Relaxed structures: I-42d CdSnP2(101) on I-42d CdGeAs2(101)

2 cells of CdSnP2(101) on 2 of CdGeAs2(101), with [010] along [010]; the film is strained by +0.8% and −1.9% in the plane and +0.4% along its normal. The learned potential PET-MAD placed the film on the substrate, for up to three pairs of terminations. DFT then relaxed up to 6 Å on each side of the interface, with the rest of the substrate held and the rest of the film rigid, and the same atoms of each slab alone.

The interface (40 As, 40 Cd, 20 Ge, 40 P and 20 Sn atoms), relaxed in r2SCAN+rVV10:
160
Lattice="5.96 0 0 0 12.7451 0 0 0 67.2" pbc="T T F"
As 0.977 7.256 7.086
Cd 2.906 5.736 7.566
Cd 2.511 8.999 8.358
As 1.268 11.304 8.612
As 4.722 4.447 8.771
Ge 0.043 6.516 9.207
As 1.612 2.264 9.577
Ge 2.651 0.144 9.764
As 4.61 8.47 9.88
Ge 3.029 4.044 10.532
Ge 5.907 10.433 10.494
As 1.523 5.924 11.08
As 4.539 12.382 11.108
Cd 0.113 1.718 11.753
Cd 2.962 7.969 11.873
As 4.316 3.532 12.525
As 1.303 9.923 12.486
Cd 0 5.48 13.16
Cd 2.98 11.852 13.16
As 1.49 1.129 13.97
As 4.47 7.501 13.97
Ge 2.98 2.99 14.477
Ge 0 9.363 14.477
As 1.661 4.932 15.136
As 4.641 11.304 15.136
Ge 0 0.501 15.794
Ge 2.98 6.873 15.794
As 4.47 2.362 16.302
As 1.49 8.735 16.302
Cd 0 4.384 17.111
Cd 2.98 10.756 17.111
As 4.299 6.325 17.77
As 1.319 12.698 17.77
Cd 2.98 1.894 18.428
Cd 0 8.267 18.428
As 1.49 3.916 19.238
As 4.47 10.288 19.238
Ge 2.98 5.777 19.745
Ge 0 12.15 19.745
As 4.641 1.346 20.404
As 1.661 7.719 20.404
Ge 0 3.288 21.062
Ge 2.98 9.66 21.062
As 4.47 5.149 21.57
As 1.49 11.522 21.57
Cd 2.98 0.798 22.38
Cd 0 7.171 22.38
As 1.319 2.74 23.038
As 4.299 9.112 23.038
Cd 2.98 4.681 23.697
Cd 0 11.054 23.697
As 4.47 0.33 24.506
As 1.49 6.703 24.506
Ge 0 2.192 25.014
Ge 2.98 8.564 25.014
As 4.641 4.133 25.672
As 1.661 10.506 25.672
Ge 0 6.075 26.331
Ge 2.98 12.448 26.331
As 1.49 1.564 26.838
As 4.47 7.937 26.838
Cd 2.98 3.585 27.648
Cd 0 9.958 27.648
As 1.326 5.529 28.305
As 4.309 11.896 28.302
Cd 0.005 1.082 28.956
Cd 2.984 7.465 28.961
As 4.477 3.11 29.736
As 1.493 9.485 29.756
Ge 5.953 4.975 30.276
Ge 2.991 11.338 30.279
As 1.659 0.537 30.924
As 4.637 6.921 30.937
Ge 2.98 2.495 31.553
Ge 0.022 8.847 31.596
As 1.49 4.36 32.101
As 4.459 10.694 32.126
Cd 2.925 6.426 32.889
Cd 5.957 12.71 32.885
As 4.341 1.951 33.475
P 1.305 8.321 33.474
Cd 5.912 3.917 34.209
Cd 2.875 10.205 34.197
P 4.361 5.821 34.902
P 1.393 12.158 34.932
Sn 2.861 1.349 35.529
Sn 5.858 7.738 35.498
P 1.423 3.293 36.197
P 4.396 9.656 36.18
Sn 2.885 5.224 36.849
Sn 5.846 11.587 36.855
P 1.378 7.144 37.443
P 4.36 0.773 37.461
Cd 5.853 2.724 38.173
Cd 2.873 9.087 38.167
P 4.314 4.655 38.828
P 1.332 11.021 38.825
Cd 2.886 0.213 39.474
Cd 5.866 6.585 39.474
P 1.367 2.149 40.182
P 4.347 8.522 40.182
Sn 2.866 4.063 40.794
Sn 5.846 10.436 40.794
P 1.416 5.992 41.46
P 4.396 12.365 41.46
Sn 5.846 1.55 42.121
Sn 2.866 7.922 42.121
P 4.348 3.463 42.736
P 1.368 9.836 42.736
Cd 5.863 5.401 43.446
Cd 2.883 11.773 43.446
P 1.312 0.942 44.1
P 4.292 7.314 44.1
Cd 2.886 2.853 44.756
Cd 5.866 9.226 44.756
P 1.367 4.79 45.464
P 4.347 11.162 45.464
Sn 5.846 0.332 46.077
Sn 2.866 6.704 46.077
P 4.396 2.26 46.742
P 1.416 8.633 46.742
Sn 5.846 4.191 47.403
Sn 2.866 10.563 47.403
P 4.348 6.104 48.018
P 1.368 12.477 48.018
Cd 2.883 1.669 48.728
Cd 5.863 8.041 48.728
P 1.312 3.583 49.382
P 4.292 9.955 49.382
Cd 2.886 5.494 50.038
Cd 5.866 11.867 50.038
P 4.347 1.058 50.746
P 1.367 7.431 50.746
Sn 5.846 2.972 51.359
Sn 2.866 9.345 51.359
P 4.396 4.901 52.024
P 1.416 11.274 52.024
Sn 2.866 0.459 52.685
Sn 5.846 6.831 52.685
P 1.368 2.372 53.3
P 4.348 8.745 53.3
Cd 2.883 4.31 54.01
Cd 5.863 10.682 54.01
P 1.34 6.245 54.637
P 4.282 12.606 54.687
Cd 5.832 1.817 55.298
Cd 2.966 8.06 55.389
P 4.362 3.781 56.013
P 1.435 10.072 55.977
Sn 5.886 5.706 56.632
Sn 2.808 12.067 56.679
P 1.383 1.276 57.312
P 4.322 7.462 57.543
Sn 5.517 9.589 57.486
Sn 2.877 3.231 57.989
P 1.559 5.328 58.549
P 4.153 11.269 58.676
Cd 5.384 0.74 58.86
Cd 5.792 3.989 59.648
P 3.975 2.459 60.114

The strained slab of I-42d CdSnP2(101) alone (20 Cd, 40 P and 20 Sn atoms), relaxed in r2SCAN+rVV10:
80
Lattice="5.96 0 0 0 12.7451 0 0 0 40.32" pbc="T T F"
P 1.004 8.433 6.772
Cd 2.803 6.894 7.243
Cd 2.404 10.139 8.046
P 1.178 12.363 8.23
P 4.535 5.571 8.348
Sn 5.864 7.667 8.902
P 1.337 3.434 9.368
Sn 2.514 1.3 9.45
P 4.368 9.619 9.584
Sn 5.799 11.565 10.221
Sn 2.906 5.203 10.264
P 4.425 0.818 10.922
P 1.384 7.127 10.89
Cd 5.946 2.83 11.517
Cd 2.858 9.086 11.598
P 1.301 11.037 12.218
P 4.317 4.649 12.26
Cd 2.886 0.213 12.894
Cd 5.866 6.585 12.894
P 1.367 2.149 13.602
P 4.347 8.522 13.602
Sn 2.866 4.063 14.215
Sn 5.846 10.436 14.215
P 1.416 5.992 14.88
P 4.396 12.365 14.88
Sn 5.846 1.55 15.541
Sn 2.866 7.922 15.541
P 4.348 3.463 16.157
P 1.368 9.836 16.157
Cd 5.863 5.401 16.866
Cd 2.883 11.773 16.866
P 1.312 0.942 17.52
P 4.292 7.314 17.52
Cd 2.886 2.853 18.176
Cd 5.866 9.226 18.176
P 1.367 4.79 18.884
P 4.347 11.162 18.884
Sn 5.846 0.332 19.497
Sn 2.866 6.704 19.497
P 4.396 2.26 20.162
P 1.416 8.633 20.162
Sn 5.846 4.191 20.823
Sn 2.866 10.563 20.823
P 4.348 6.104 21.439
P 1.368 12.477 21.439
Cd 2.883 1.669 22.148
Cd 5.863 8.041 22.148
P 1.312 3.583 22.802
P 4.292 9.955 22.802
Cd 2.886 5.494 23.458
Cd 5.866 11.867 23.458
P 4.347 1.058 24.166
P 1.367 7.431 24.166
Sn 5.846 2.972 24.779
Sn 2.866 9.345 24.779
P 4.396 4.901 25.444
P 1.416 11.274 25.444
Sn 2.866 0.459 26.106
Sn 5.846 6.831 26.106
P 1.368 2.372 26.721
P 4.348 8.745 26.721
Cd 2.883 4.31 27.43
Cd 5.863 10.682 27.43
P 1.34 6.245 28.057
P 4.282 12.606 28.107
Cd 5.832 1.817 28.718
Cd 2.966 8.06 28.809
P 4.362 3.781 29.433
P 1.435 10.072 29.398
Sn 5.886 5.706 30.052
Sn 2.808 12.067 30.099
P 1.383 1.276 30.732
Sn 5.517 9.589 30.906
P 4.322 7.462 30.963
Sn 2.877 3.231 31.409
P 1.559 5.328 31.969
P 4.153 11.269 32.096
Cd 5.384 0.74 32.28
Cd 5.792 3.989 33.068
P 3.975 2.459 33.534

The interface (40 As, 40 Cd, 20 Ge, 40 P and 20 Sn atoms), relaxed in r2SCAN+rVV10:
160
Lattice="5.96 0 0 0 12.7451 0 0 0 67.2" pbc="T T F"
As 0.977 7.256 7.167
Cd 2.906 5.736 7.647
Cd 2.511 8.999 8.439
As 1.268 11.304 8.694
As 4.722 4.447 8.853
Ge 0.043 6.516 9.288
As 1.612 2.264 9.658
Ge 2.651 0.144 9.846
As 4.61 8.47 9.961
Ge 3.029 4.044 10.613
Ge 5.907 10.433 10.575
As 1.523 5.924 11.161
As 4.539 12.382 11.189
Cd 0.113 1.718 11.835
Cd 2.962 7.969 11.954
As 4.316 3.532 12.607
As 1.303 9.923 12.568
Cd 0 5.48 13.241
Cd 2.98 11.852 13.241
As 1.49 1.129 14.051
As 4.47 7.501 14.051
Ge 2.98 2.99 14.559
Ge 0 9.363 14.559
As 1.661 4.932 15.217
As 4.641 11.304 15.217
Ge 0 0.501 15.876
Ge 2.98 6.873 15.876
As 4.47 2.362 16.383
As 1.49 8.735 16.383
Cd 0 4.384 17.193
Cd 2.98 10.756 17.193
As 4.299 6.325 17.851
As 1.319 12.698 17.851
Cd 2.98 1.894 18.51
Cd 0 8.267 18.51
As 1.49 3.916 19.319
As 4.47 10.288 19.319
Ge 2.98 5.777 19.827
Ge 0 12.15 19.827
As 4.641 1.346 20.485
As 1.661 7.719 20.485
Ge 0 3.288 21.144
Ge 2.98 9.66 21.144
As 4.47 5.149 21.651
As 1.49 11.522 21.651
Cd 2.98 0.798 22.461
Cd 0 7.171 22.461
As 1.319 2.74 23.119
As 4.299 9.112 23.119
Cd 2.98 4.681 23.778
Cd 0 11.054 23.778
As 4.47 0.33 24.587
As 1.49 6.703 24.587
Ge 0 2.192 25.095
Ge 2.98 8.564 25.095
As 4.641 4.133 25.753
As 1.661 10.506 25.753
Ge 0 6.075 26.412
Ge 2.98 12.448 26.412
As 1.49 1.564 26.919
As 4.47 7.937 26.919
Cd 2.98 3.585 27.729
Cd 0 9.958 27.729
As 1.311 5.524 28.371
As 4.306 11.899 28.382
Cd 0.004 1.089 29.031
Cd 2.94 7.465 29.026
As 4.503 3.123 29.812
As 1.512 9.512 29.864
Ge 5.956 4.996 30.352
Ge 2.985 11.382 30.36
As 1.695 0.603 30.989
As 4.612 6.939 31
Ge 2.953 2.602 31.607
Ge 5.958 8.912 31.662
As 1.755 4.692 32.017
As 4.406 10.73 32.202
Cd 5.864 0.157 32.787
As 4.472 2.354 33.479
Cd 4.196 6.429 33.527
P 0.061 8.23 33.989
Cd 0.701 3.957 34.283
Cd 4.595 10.176 34.895
P 2.824 5.569 35.415
P 0.043 12.274 35.36
Sn 1.569 7.692 35.935
Sn 4.405 1.382 35.96
P 5.938 3.293 36.64
P 2.931 9.66 36.682
Sn 4.485 5.242 37.289
Sn 1.486 11.626 37.283
P 2.963 0.801 37.921
P 0.024 7.173 37.865
Cd 1.513 2.78 38.62
Cd 4.504 9.109 38.627
P 3.055 4.696 39.279
P 0.059 11.06 39.273
Cd 4.468 0.251 39.918
Cd 1.488 6.623 39.918
P 0.026 2.187 40.627
P 3.006 8.559 40.627
Sn 4.488 4.101 41.239
Sn 1.508 10.474 41.239
P 5.938 6.03 41.905
P 2.958 12.403 41.905
Sn 1.507 1.588 42.566
Sn 4.487 7.96 42.566
P 3.006 3.501 43.181
P 0.025 9.874 43.181
Cd 1.491 5.439 43.89
Cd 4.471 11.811 43.89
P 0.082 0.98 44.545
P 3.062 7.352 44.545
Cd 4.468 2.891 45.2
Cd 1.488 9.264 45.2
P 0.026 4.828 45.909
P 3.006 11.2 45.909
Sn 1.508 0.369 46.521
Sn 4.488 6.742 46.521
P 2.958 2.298 47.187
P 5.938 8.671 47.187
Sn 1.507 4.228 47.848
Sn 4.487 10.601 47.848
P 3.006 6.142 48.463
P 0.025 12.514 48.463
Cd 4.471 1.707 49.172
Cd 1.491 8.079 49.172
P 0.082 3.62 49.827
P 3.062 9.993 49.827
Cd 4.468 5.532 50.483
Cd 1.488 11.905 50.483
P 3.006 1.096 51.191
P 0.026 7.468 51.191
Sn 1.508 3.01 51.803
Sn 4.488 9.383 51.803
P 2.958 4.939 52.469
P 5.938 11.312 52.469
Sn 4.487 0.497 53.13
Sn 1.507 6.869 53.13
P 0.025 2.41 53.745
P 3.006 8.783 53.745
Cd 4.471 4.347 54.455
Cd 1.491 10.72 54.455
P 0.087 6.287 55.133
P 3.006 12.651 55.119
Cd 4.51 8.258 55.744
Cd 1.337 1.751 55.85
P 2.994 3.692 56.329
P 0.063 10.16 56.494
Sn 1.676 5.669 57.004
Sn 4.316 11.904 57.163
P 5.622 1.207 57.812
P 3.107 7.62 57.822
Sn 4.258 3.27 58.446
Sn 1.338 9.421 58.598
P 0.505 4.696 59.113
Cd 5.36 7.287 59.136
P 2.955 11.37 59.237
Cd 1.705 0.88 59.273
P 2.108 3.421 60.048

The strained slab of I-42d CdSnP2(101) alone (20 Cd, 40 P and 20 Sn atoms), relaxed in r2SCAN+rVV10:
80
Lattice="5.96 0 0 0 12.7451 0 0 0 40.32" pbc="T T F"
P 5.08 7.572 7.293
Cd 4.676 10.094 8.083
P 5.906 12.367 8.085
Cd 2.365 3.644 8.184
P 3.449 6.296 8.232
Sn 4.315 1.567 8.777
Sn 1.255 7.727 8.912
P 0.105 3.391 9.516
P 2.624 9.782 9.528
Sn 1.31 11.83 10.171
Sn 4.641 5.338 10.338
P 3.017 0.814 10.865
P 0.008 7.298 11.025
Cd 4.295 9.245 11.496
Cd 1.502 2.731 11.592
P 3.058 4.699 12.2
P 0.019 11.081 12.223
Cd 4.458 0.264 12.895
Cd 1.478 6.637 12.895
P 0.017 2.2 13.603
P 2.997 8.573 13.603
Sn 4.479 4.115 14.216
Sn 1.498 10.487 14.216
P 5.929 6.044 14.882
P 2.949 12.416 14.882
Sn 1.498 1.601 15.543
Sn 4.478 7.974 15.543
P 2.996 3.515 16.158
P 0.016 9.887 16.158
Cd 1.481 5.452 16.867
Cd 4.461 11.825 16.867
P 0.072 0.993 17.522
P 3.052 7.366 17.522
Cd 4.458 2.905 18.177
Cd 1.478 9.277 18.177
P 0.017 4.841 18.886
P 2.997 11.214 18.886
Sn 1.498 0.383 19.498
Sn 4.479 6.755 19.498
P 2.949 2.312 20.164
P 5.929 8.684 20.164
Sn 1.498 4.242 20.825
Sn 4.478 10.614 20.825
P 2.996 6.155 21.44
P 0.016 12.528 21.44
Cd 4.461 1.72 22.15
Cd 1.481 8.093 22.15
P 0.072 3.634 22.804
P 3.052 10.006 22.804
Cd 4.458 5.545 23.459
Cd 1.478 11.918 23.459
P 2.997 1.109 24.168
P 0.017 7.482 24.168
Sn 1.498 3.023 24.781
Sn 4.479 9.396 24.781
P 2.949 4.952 25.446
P 5.929 11.325 25.446
Sn 4.478 0.51 26.107
Sn 1.498 6.883 26.107
P 0.016 2.424 26.722
P 2.996 8.796 26.722
Cd 4.461 4.361 27.432
Cd 1.481 10.733 27.432
P 0.077 6.3 28.11
P 2.996 12.665 28.096
Cd 4.5 8.272 28.721
Cd 1.327 1.764 28.827
P 2.984 3.706 29.306
P 0.053 10.173 29.471
Sn 1.666 5.682 29.981
Sn 4.307 11.918 30.14
P 5.612 1.221 30.789
P 3.097 7.633 30.799
Sn 4.248 3.284 31.423
Sn 1.328 9.434 31.575
P 0.496 4.709 32.09
Cd 5.35 7.301 32.113
P 2.946 11.383 32.214
Cd 1.696 0.894 32.251
P 2.099 3.434 33.025
